Relaxed structures: amorphous Sb45Ge15Te27Se13

A learned potential made each cell by melting and quenching, and DFT then relaxed it at 0 K.

A cell of the glass, with its volume free (Ge15Sb44Se13Te27), relaxed in r2SCAN+rVV10:
99
Lattice="14.6968 0 0 0 14.6968 0 0 0 14.6968" pbc="T T T"
Te 10.212 2.746 0.085
Sb 12.323 8.67 0.707
Te 4.845 12.66 0.673
Se 10.073 12.79 0.742
Sb 2.557 4.686 1.246
Ge 14.658 5.624 1.168
Sb 14.006 1.831 1.563
Sb 6.11 6.347 1.997
Te 7.61 0.679 2.095
Te 10.402 7.13 2.23
Ge 8.054 12.509 2.165
Te 3.588 0.836 2.346
Se 0.473 7.713 2.364
Te 12.372 10.752 2.546
Sb 10.548 0.387 2.645
Ge 1.665 2.579 2.565
Ge 4.022 10.716 2.585
Te 1.398 11.744 2.569
Te 13.187 4.129 2.994
Sb 9.26 9.535 3.204
Sb 8.175 4.748 3.414
Te 6.481 8.677 3.537
Te 13.589 14.493 3.521
Sb 3.867 5.534 3.676
Sb 2.714 8.162 3.748
Sb 2.581 13.712 4.285
Te 9.752 12.925 4.367
Sb 13.96 9.418 4.47
Sb 6.306 0.93 4.614
Sb 5.008 12.193 4.675
Se 6.436 3.508 4.943
Sb 10.323 2.319 4.98
Ge 1.207 2.777 5.004
Sb 12.215 7.195 5.033
Ge 14.369 0.952 5.782
Sb 8.16 6.438 5.822
Te 0.669 5.138 5.943
Sb 9.98 8.727 5.886
Te 12.752 11.524 6.086
Sb 8.679 0.25 6.153
Te 3.409 2.227 6.389
Ge 2.982 8.362 6.517
Ge 4.428 10.456 6.646
Te 7.023 9.939 6.838
Te 12.173 1.583 7.021
Te 4.726 6.457 7.034
Te 10.061 4.693 7.051
Sb 1.39 11.747 7.056
Se 13.257 7.756 7.54
Sb 1.138 14.515 7.83
Sb 2.7 4.615 7.862
Sb 9.989 12.574 7.9
Ge 12.842 10.038 8.213
Sb 5.546 13.673 8.193
Ge 7.514 11.831 8.551
Sb 1.452 7.947 8.786
Sb 3.681 11.632 8.913
Te 8.155 1.735 9.137
Sb 13.14 4.592 9.337
Sb 10.795 6.377 9.27
Se 7.424 7.633 9.484
Se 10.84 10.522 9.464
Sb 0.403 10.612 9.517
Te 13.651 13.747 9.479
Se 0.983 2.509 9.621
Sb 10.24 14.666 9.903
Sb 6.749 5.215 10.134
Ge 6.197 0.407 10.398
Te 3.65 8.371 10.598
Se 4.7 2.32 10.689
Sb 9.44 4.465 10.948
Ge 7.785 11.095 10.944
Te 12.145 2.632 11.217
Ge 1.886 4.21 11.205
Ge 8.367 8.649 11.411
Sb 0.002 0.874 11.535
Te 2.545 13.859 11.548
Te 14.379 5.942 11.56
Te 10.959 8.128 11.889
Se 5.593 11.243 11.925
Sb 9.257 13.057 12.107
Sb 12.823 11.387 12.461
Ge 5.939 5.776 12.619
Sb 3.317 6.5 12.68
Sb 3.795 1.3 12.928
Sb 8.107 2.46 12.928
Sb 2.115 10.687 12.886
Sb 6.864 14.46 12.961
Se 1.6 2.786 13.254
Se 14.511 9.535 13.346
Se 7.291 7.679 13.39
Sb 12.767 4.319 13.482
Sb 10.202 5.706 13.518
Sb 10.463 10.385 13.972
Se 6.187 3.888 14.136
Te 13.605 13.556 14.087
Sb 6.038 10.331 14.311
Sb 1.774 13.034 14.639
Te 3.569 8.769 14.662

A cell of the glass, with its volume free (Ge15Sb46Se13Te27), relaxed in r2SCAN+rVV10:
101
Lattice="14.8267 0 0 0 14.8267 0 0 0 14.8267" pbc="T T T"
Sb 10.372 13.033 0.035
Sb 7.794 1.833 0.217
Ge 4.865 4.514 0.31
Sb 12.116 3.96 0.395
Te 4.248 14.257 0.748
Sb 9.92 5.76 0.932
Sb 13.682 11.631 0.878
Sb 2.882 6.056 1.306
Sb 1.164 9.969 1.457
Te 1.556 2.674 1.719
Sb 13.949 5.712 1.833
Sb 6.929 7.382 1.788
Sb 8.273 13.975 1.793
Ge 5.992 2.968 1.853
Sb 4.264 8.579 1.896
Sb 8.775 9.662 1.995
Sb 11.793 7.647 2.12
Te 6.796 11.571 2.604
Sb 3.927 1.396 2.786
Sb 0.112 13.289 2.97
Te 2.661 11.947 3.074
Te 12.262 0.57 3.17
Ge 9.488 4.999 3.483
Se 14.549 9.116 3.555
Te 11.08 11.204 3.73
Sb 7.007 4.07 4.041
Te 3.393 5.061 4.133
Sb 9.988 13.883 4.208
Sb 13.595 5.194 4.669
Te 9.398 7.295 4.74
Sb 8.567 1.793 4.895
Sb 0.536 2.939 4.889
Sb 13.83 11.278 4.858
Se 5.902 14.151 4.866
Ge 7.586 12.398 5.206
Sb 10.947 3.442 5.27
Sb 1.338 6.56 5.391
Sb 3.62 8.591 5.401
Sb 13.337 1.041 5.744
Se 0.616 14.253 5.725
Te 6.239 10.09 5.836
Sb 1.909 10.845 6.07
Sb 7.119 6.634 6.293
Ge 6.91 0.64 6.666
Sb 10.191 10.773 6.852
Te 11.727 13.208 7.035
Te 12.228 8.88 7.089
Se 10.649 5.078 7.324
Sb 3.757 12.542 7.518
Se 0.641 3.048 7.604
Te 4.77 3.923 7.598
Sb 7.908 4.228 7.724
Ge 4.938 1.265 8.043
Se 7.812 13.642 7.984
Te 4.027 7.712 8.109
Sb 2.034 14.819 8.07
Sb 1.382 5.455 8.158
Se 10.142 1.776 8.398
Se 1.071 9.66 8.374
Sb 8.402 8.042 8.454
Ge 6.067 9.325 8.451
Ge 13.84 11.068 8.467
Ge 10.054 14.314 8.816
Sb 12.366 3.607 8.925
Te 13.766 6.227 9.503
Te 14.774 13.562 9.568
Sb 2.501 11.632 9.948
Te 9.609 10.917 9.97
Sb 11.506 8.584 10.06
Te 6.483 1.853 10.241
Sb 8.17 5.723 10.168
Sb 4.187 3.598 10.442
Te 5.257 10.52 10.586
Ge 11.131 13.119 10.786
Sb 5.415 6.162 10.946
Te 3.13 14.411 11.093
Te 13.346 10.513 11.166
Se 11.505 3.436 11.357
Ge 7.287 12.622 11.547
Ge 5.65 14.594 11.704
Ge 1.151 9.15 12.031
Sb 0.349 1.635 12.181
Te 9.419 14.383 12.54
Sb 12.84 5.316 12.65
Te 10.487 7.351 12.666
Te 8.321 3.836 13.023
Te 0.758 4.199 13.026
Te 2.957 7.045 13.046
Ge 6.284 5.445 13.362
Se 2.294 10.98 13.443
Sb 0.131 12.774 13.449
Se 4.001 2.852 13.538
Sb 4.578 9.254 13.841
Ge 5.536 0.976 13.871
Se 6.688 11.892 13.852
Te 13.212 0.644 14.019
Se 7.041 7.664 14.004
Sb 8.977 10.63 14.035
Te 14.611 7.917 14.059
Sb 12.037 9.065 14.395
Sb 1.22 0.407 14.69

A cell of the glass, with its volume free (Ge15Sb44Se13Te27), relaxed in r2SCAN+rVV10:
99
Lattice="14.6665 0 0 0 14.6665 0 0 0 14.6665" pbc="T T T"
Sb 2.473 2.5 0.837
Te 0.474 5.154 0.751
Te 1.854 9.389 0.836
Sb 11.784 9.723 0.849
Te 4.377 0.356 1.01
Sb 5.746 7.168 1.049
Sb 13.379 12.061 1.367
Te 7.707 11.19 1.613
Te 6.518 4.486 1.724
Sb 4.832 10.389 1.74
Te 11.796 4.276 1.826
Ge 2.618 13.282 1.909
Sb 13.556 2.029 2.011
Sb 10.54 13.835 2.002
Te 8.363 0.922 2.444
Se 2.991 6.323 2.529
Sb 3.881 3.971 2.977
Se 1.275 0.172 3.142
Te 10.212 6.95 3.14
Se 3.727 11.915 3.539
Te 14.09 7.294 3.722
Sb 5.623 8.302 3.703
Sb 8.246 9.632 3.861
Sb 11.979 0.68 4.009
Sb 14.144 11.194 3.996
Te 0.356 3.337 4.204
Ge 12.741 4.899 4.281
Sb 11.262 10.853 4.272
Sb 7.548 5.689 4.4
Ge 14.156 13.801 4.424
Se 5.741 0.972 4.743
Ge 11.81 8.232 4.831
Sb 9.062 3.272 5.028
Sb 1.422 6.12 5.503
Te 7.561 11.668 5.737
Sb 3.483 0.183 5.821
Te 5.128 4.941 5.909
Te 2.095 8.795 6.428
Sb 6.797 2.425 6.624
Te 8.74 7.17 6.667
Sb 10.167 11.928 6.717
Se 0.319 14.071 6.665
Te 4.303 12.4 7.139
Sb 10.321 4.63 7.267
Sb 12.209 7.685 7.428
Te 8.521 0.225 7.623
Sb 0.401 2.435 7.585
Te 14.45 5.343 7.747
Te 12.067 1.934 7.794
Sb 14.243 9.806 7.803
Sb 6.448 8.543 7.884
Ge 12.807 13.808 7.882
Te 3.431 1.907 8.027
Ge 10.453 9.624 8.182
Sb 5.843 5.823 8.581
Sb 6.003 14.191 8.901
Ge 2.386 7.956 8.978
Se 3.289 5.768 9.083
Sb 8.64 3.616 9.427
Sb 2.217 11.807 9.362
Te 4.177 9.687 9.835
Te 12.14 10.792 9.942
Ge 0.09 8.17 10.031
Sb 8.506 8.581 9.96
Se 14.208 13.856 9.957
Ge 0.201 1.513 10.184
Se 7.198 12.234 10.228
Sb 10.506 14.231 10.365
Sb 11.084 2.381 10.617
Ge 9.248 5.986 10.634
Se 11.7 6.148 10.747
Sb 3.874 13.496 11.096
Te 6.542 1.452 11.285
Se 3.285 2.955 11.327
Ge 2.174 0.859 11.507
Ge 8.113 14.079 11.528
Se 0.799 5.478 11.653
Te 0.818 10.258 11.697
Te 5.804 6.686 11.924
Sb 11.23 8.913 11.872
Sb 6.858 9.28 12.393
Ge 13.675 1.952 12.459
Sb 12.252 13.152 12.503
Ge 3.087 9.277 12.93
Sb 8.226 5.574 13.063
Ge 13.98 4.362 13.186
Sb 11.703 5.76 13.426
Te 4.275 11.794 13.352
Se 0.882 0.69 13.534
Te 9.836 2.509 13.534
Sb 4.214 3.746 13.599
Sb 2.422 6.103 13.62
Sb 13.409 8.201 13.617
Te 10.328 11.242 13.554
Se 7.943 13.557 13.859
Sb 11.836 0.659 14.346
Sb 7.331 1.325 14.474
Sb 8.375 8.083 14.593
Sb 1.275 11.981 14.606

A cell of the glass, with its volume free (Ge15Sb46Se13Te27), relaxed in r2SCAN+rVV10:
101
Lattice="14.7507 0 0 0 14.7507 0 0 0 14.7507" pbc="T T T"
Se 8.229 0.101 0.032
Sb 4.76 4.227 -0.001
Sb 4.219 12.216 0.017
Sb 0.522 2.922 0.056
Sb 1.749 0.336 0.561
Te 10.592 11.48 0.573
Ge 5.755 8.694 0.73
Ge 10.259 4.827 0.996
Sb 1.519 8.567 1.032
Ge 3.705 9.98 1.343
Te 4.665 1.756 1.449
Te 9.91 7.389 1.495
Te 8.275 3.363 1.782
Sb 0.752 5.004 2.043
Sb 3.27 6.46 2.037
Sb 8.151 13.372 2.143
Sb 12.48 10.005 2.186
Te 10.884 0.468 2.263
Ge 13.18 13.96 2.289
Se 12.043 4.18 2.463
Ge 7.439 5.848 2.629
Te 5.176 13.191 2.612
Te 6.88 9.052 3.077
Te 0.086 1.094 3.154
Te 1.51 12.018 3.368
Sb 4.532 10.445 3.907
Sb 10.352 9.645 4.136
Sb 13.482 12.004 4.105
Se 13.71 7.454 4.232
Se 3.172 3.448 4.3
Ge 10.481 3.703 4.349
Te 7.513 0.44 4.384
Sb 5.718 4.335 4.487
Te 2.974 7.767 4.649
Ge 14.031 5.042 4.719
Sb 1.997 14.4 4.883
Te 8.843 5.722 4.979
Sb 10.655 0.97 5.067
Te 10.328 12.25 5.291
Ge 12.201 8.552 5.749
Sb 7.268 12.606 5.697
Sb 13.344 2.024 6.101
Se 12.035 4.349 6.215
Ge 2.849 4.474 6.442
Sb 4.811 6.363 6.403
Sb 7.092 2.785 6.64
Te 4.537 13.514 6.709
Se 0.257 13.816 6.771
Se 0.602 5.127 6.943
Te 13.552 10.239 7.192
Te 2.686 10.434 7.357
Se 11.111 7.348 7.46
Te 7.765 9.498 7.471
Ge 5.094 1.174 7.554
Ge 0.787 7.688 7.602
Sb 9.339 0.684 8.139
Te 2.827 2.438 8.088
Sb 9.941 11.18 8.425
Sb 7.766 13.076 8.52
Ge 4.676 8.967 8.566
Ge 12.782 1.651 8.703
Sb 1.841 12.891 8.685
Te 6.688 4.638 8.778
Ge 12.152 8.864 9.138
Sb 11.677 13.992 9.111
Sb 11.192 3.736 9.388
Te 2.861 7.06 9.481
Se 13.977 7.146 9.623
Se 5.592 0.799 9.88
Sb 7.351 8.347 10.168
Se 9.307 6.553 10.286
Sb 14.464 11.794 10.266
Sb 0.083 1.244 10.378
Se 0.494 3.824 10.409
Te 4.993 11.184 10.405
Sb 4.851 3.247 10.485
Sb 9.14 2.17 10.617
Sb 0.899 8.73 11.057
Sb 9.391 10.381 11.225
Sb 12.928 4.395 11.624
Sb 10.78 0.048 11.73
Sb 7.333 12.289 11.767
Te 5.34 6.602 12.007
Sb 1.728 12.312 12.281
Sb 10.705 7.058 12.411
Te 2.73 0.904 12.539
Sb 3.481 10.012 12.485
Sb 13.046 1.664 12.652
Sb 11.651 11.909 12.707
Te 6.662 3.041 12.857
Sb 2.51 3.773 12.91
Te 13.288 9.509 13.121
Sb 1.913 6.993 13.34
Se 10.319 4.555 13.366
Sb 5.732 0.496 13.883
Ge 8.949 8.515 13.925
Sb 6.988 6.638 14.249
Te 6.867 11.043 14.363
Te 14.158 6.088 14.455
Sb 13.843 13.846 14.454
Sb 0.323 11.246 14.575

A cell of the glass, with its volume free (Ge15Sb44Se13Te27), relaxed in r2SCAN+rVV10:
99
Lattice="14.8118 0 0 0 14.8118 0 0 0 14.8118" pbc="T T T"
Sb 13.532 2.282 0.41
Sb 0.616 8.471 0.488
Te 5.397 14.794 0.461
Se 4.934 4.543 0.915
Sb 7.346 3.614 1.004
Sb 13.267 6.502 0.974
Sb 9.243 14.65 0.956
Te 3.259 10.799 1.328
Te 11.128 3.53 1.406
Sb 11.261 12.556 1.373
Se 13.794 10.481 1.558
Te 6.344 8.312 2.203
Ge 4.553 12.992 2.183
Sb 0.591 12.403 2.467
Ge 8.99 8.636 2.628
Te 14.809 4.839 2.68
Te 13.766 0.13 2.94
Sb 1.61 1.238 2.943
Te 6.788 11.98 3.144
Se 1.953 7.491 3.197
Sb 12.427 8.394 3.207
Se 9.195 6.144 3.306
Ge 8.169 14.193 3.382
Se 5.547 2.551 3.66
Ge 3.107 9.618 3.698
Sb 12.462 3.607 3.882
Te 3.149 13.954 4.167
Ge 11.438 6.091 4.393
Ge 14.783 8.256 4.46
Ge 5.339 8.909 4.52
Ge 7.177 1.216 4.709
Ge 3.633 3.662 4.957
Sb 9.534 2.545 5.092
Se 8.965 9.432 5.108
Se 1.418 2.318 5.242
Sb 9.844 13.129 5.171
Ge 8.112 7.038 5.428
Sb 4.41 6.623 5.488
Sb 1.473 10.055 5.769
Sb 12.41 10.925 5.85
Sb 0.037 12.587 5.907
Ge 6.824 10.378 6.021
Se 14.073 6.63 6.097
Ge 10.558 0.523 6.517
Te 6.186 0.176 6.879
Sb 1.492 5.395 6.859
Te 10.311 6.265 6.919
Sb 13.202 0.375 7.089
Sb 7.869 12.714 7.191
Sb 12.895 3.234 7.345
Sb 8.757 3.933 7.475
Te 4.184 3.307 7.582
Sb 2.768 7.931 7.562
Sb 5.803 5.68 7.822
Sb 12.58 8.749 7.752
Te 7.133 8.791 8.197
Te 3.601 11.86 8.2
Te 11.05 11.191 8.301
Ge 1.216 12.965 8.352
Se 1.425 0.525 8.484
Te 0.134 4.15 9.047
Sb 9.7 0.554 9.077
Te 0.186 9.225 9.081
Sb 10.822 3.171 9.377
Sb 12.284 14.154 9.671
Ge 5.216 9.102 10.046
Te 4.134 6.593 10.05
Se 5.49 0.262 10.323
Ge 2.972 10.565 10.486
Te 8.132 5.715 10.643
Se 12.221 6.626 10.625
Sb 6.268 12.525 10.605
Te 0.402 12.341 10.821
Sb 9.294 8.87 10.931
Sb 1.143 0.357 11.139
Sb 13.312 1.649 11.059
Sb 14.737 7.163 11.12
Te 2.821 3.14 11.668
Sb 5.829 4.253 11.681
Sb 10.436 11.37 11.965
Sb 8.534 13.563 12.037
Te 6.811 9.337 12.205
Sb 3.849 0.27 12.343
Te 4.229 11.999 12.531
Sb 9.788 4.946 12.757
Sb 11.108 7.538 12.82
Te 14.268 9.338 12.836
Te 7.221 2.297 13.303
Te 14.072 4.5 13.296
Sb 11.769 0.962 13.364
Te 2.58 6.656 13.59
Sb 12.642 13.103 13.735
Sb 5.521 6.277 13.867
Se 1.186 0.604 14.181
Sb 1.895 4.003 14.197
Sb 0.639 12.923 14.364
Sb 7.47 12.706 14.615
Se 8.331 5.869 14.718
Te 9.893 10.52 14.675

A cell of the glass, with its volume free (Ge15Sb46Se13Te27), relaxed in r2SCAN+rVV10:
101
Lattice="14.7875 0 0 0 14.7875 0 0 0 14.7875" pbc="T T T"
Te 12.278 1.547 0.208
Sb 13.556 12.55 0.198
Te 4.895 4.596 0.326
Se 8.478 5.3 0.525
Sb 11.53 7.589 0.493
Sb 5.233 14.53 0.576
Sb 0.279 10.173 0.767
Ge 13.451 3.954 0.969
Sb 2.231 6.093 1.329
Te 11.009 10.366 1.516
Sb 2.691 13.441 1.643
Sb 7.978 7.243 2.284
Te 14.479 7.255 2.289
Ge 7.246 11.071 2.273
Sb 4.761 10.134 2.441
Se 5.063 1.993 2.524
Sb 8.449 2.204 2.631
Ge 6.617 13.422 2.631
Sb 2.52 1.482 2.721
Sb 5.111 7.339 2.808
Sb 9.202 14.201 2.78
Se 14.219 0.513 3.083
Sb 11.121 3.303 3.09
Sb 0.814 11.001 3.53
Te 2.139 4.62 3.74
Sb 14.151 5.295 4.336
Se 7.924 5.553 4.323
Sb 8.763 10.057 4.3
Se 13.333 10.026 4.444
Ge 14.556 13.337 4.39
Se 11.341 7.161 4.596
Sb 12.114 1.077 4.675
Ge 5.259 13.51 4.741
Ge 3.265 0.22 4.98
Ge 10.204 5.08 4.972
Ge 4.709 11.078 4.983
Sb 9.83 12.659 5.239
Sb 5.57 3.703 5.281
Ge 12.535 12.14 5.259
Te 7.939 2.079 5.528
Ge 5.471 7.237 5.522
Te 2.926 7.819 6.094
Sb 2.35 10.533 6.128
Se 0.711 2.887 6.177
Sb 6.58 9.657 6.208
Te 1.364 13.868 6.401
Sb 7.126 14.201 6.544
Sb 12.936 3.031 6.668
Te 14.482 6.83 6.718
Te 3.874 2.017 6.791
Ge 11.895 7.215 7.003
Te 10.363 5.07 7.605
Te 6.339 4.953 7.772
Te 12.947 12.129 7.84
Te 10.448 0.82 7.874
Se 2.748 4.997 8.373
Sb 13.276 0.815 8.538
Ge 0.995 3.452 8.485
Sb 10.246 12.853 8.452
Sb 6.854 11.892 8.717
Sb 5.726 0.6 8.784
Sb 11.208 9.146 8.991
Te 3.985 12.085 9.13
Sb 7.567 2.81 9.243
Sb 8.637 7.797 9.335
Se 1.385 1.424 9.638
Se 13.918 4.501 9.595
Te 4.785 8.466 9.582
Te 0.471 8.899 9.556
Se 7.47 13.882 10.341
Sb 13.055 7.422 10.592
Sb 7.052 9.805 10.81
Sb 2.82 5.255 10.936
Sb 5.63 5.915 10.857
Sb 13.435 2.287 11.019
Ge 2.706 9.633 11.014
Te 10.58 2.347 11.076
Sb 3.693 2.49 11.289
Se 13.128 13.877 11.289
Te 9.487 6.021 11.403
Sb 10.525 13.699 11.376
Sb 4.16 13.609 11.55
Te 6.497 3.156 11.892
Te 10.568 10.802 11.894
Sb 13.388 11.364 12.298
Sb 1.723 12.279 12.329
Te 13.449 8.455 13.311
Ge 5.115 6.684 13.402
Te 2.815 8.12 13.396
Te 5.749 12.23 13.444
Sb 10.313 3.163 13.777
Ge 9.216 7.101 13.805
Se 12.299 5.118 13.886
Te 0.892 4.314 14.057
Te 6.96 8.514 14.106
Sb 3.073 2.515 14.151
Sb 1.011 14.331 14.234
Te 8.136 0.99 14.294
Sb 2.962 10.938 14.63
Sb 10.046 13.796 14.71
Sb 8.775 11.101 14.767
